Crystal record: SrAlGaGe2O8 (P3)

This crystal was derived from SrAl2Ge2O8 (P-3; itself a constructed crystal) by replacing 50% of the Al by Ga in an ordered pattern.

How was it computed?
Structure relaxed by r2SCAN in our DFT code. Also run on that structure: the hybrid HSE06 (our DFT code). Relaxed separately: PBEsol (our DFT code).

Computing times, on virtual CPUs of a shared AMD EPYC server
Method | k-points | One run
r2SCAN (our DFT code) | 6×6×4 | 57 s on 1 CPU
PBEsol (our DFT code) | 6×6×4 | 39 s on 1 CPU
r2SCAN (our DFT code, second run) | 6×6×4 | 41 s on 1 CPU
LC-ωPBE (VASP) | 3×3×2 | not given
HSE06 (our DFT code) | 3×3×2 | 42 s on 1 CPU
HSE06+BSE (VASP) | 6×6×4 | not given
One run is the wall time to compute the 13-atom cell from scratch, at fixed geometry with those k-points, plus any analysis of its bands, orbitals and charges, which differs between methods. The time of a method with +BSE in its name includes its semilocal bands and screening, but not the run whose gap it borrows.

What does the calculation predict?
Property | r2SCAN | HSE06 | PBEsol
Band gap (eV) | 4.07 | 5.26 | 3.32
Formation energy (eV/atom) | −2.424 | n/a | −2.263
Volume per atom (Å³) | 14.89 | n/a | 14.88
Mean static permittivity | 8.6 | n/a | n/a
Bulk modulus (GPa) | n/a | n/a | 87
Harmonic-mean electron mass (m_e) | 0.426 | n/a | 0.417

In r2SCAN the gap is indirect; the valence edge is mainly O p. LC-ωPBE typically makes a semiconductor's gap 4.5 eV too wide. The hybrid LC-ωPBE in the program VASP disagrees on the band gap, giving 10.99 eV. AK13 in the program VASP disagrees on the harmonic-mean electron mass, giving 0.638 m_e. Excitons were added by the Bethe-Salpeter equation (HSE06+BSE, in VASP), on PBEsol bands moved rigidly to the gap of HSE06. In tests, such excitons' binding energies lay up to 35% above those of published calculations. The ions are held still. In a polar crystal their screening weakens the real binding, at times severalfold if it is well under 1 eV. The equation's k-mesh and limited bands can put its refractive index 5% off, or 10% near the absorption edge. HSE06's gap is often 1 to 3 eV too narrow in a wide-gap crystal, and about 1 eV in a thin film, which puts the excitons too low by as much, and an index up to 15% too high. In HSE06+BSE, the lowest direct exciton's binding energy is 0.84 eV, the lowest bright exciton's energy is 4.56 eV and the mean refractive index at 589 nm is 1.74. The binding energy counts from the smallest direct gap, and that exciton is bright.

What is known of its stability?
At 0 K, r2SCAN finds no imaginary vibration at the zone centre.

Where are the atoms?
The crystal is trigonal (P3). Its primitive cell in extended XYZ format, in Å:
13
Lattice="5.3457 0 0 -2.6728 4.6295 0 0 0 7.8221" pbc="T T T"
O 0 3.086 3.966
O 2.673 1.543 3.901
O 4.289 1.734 1.519
O 3.731 2.791 6.294
O 1.699 2.847 1.519
O 1.063 1.835 6.294
O 2.03 0.048 1.519
O 3.225 0.003 6.294
Ga 0 3.086 2.196
Al 2.673 1.543 5.611
Ge 0 3.086 5.659
Ge 2.673 1.543 2.198
Sr 0 0 7.786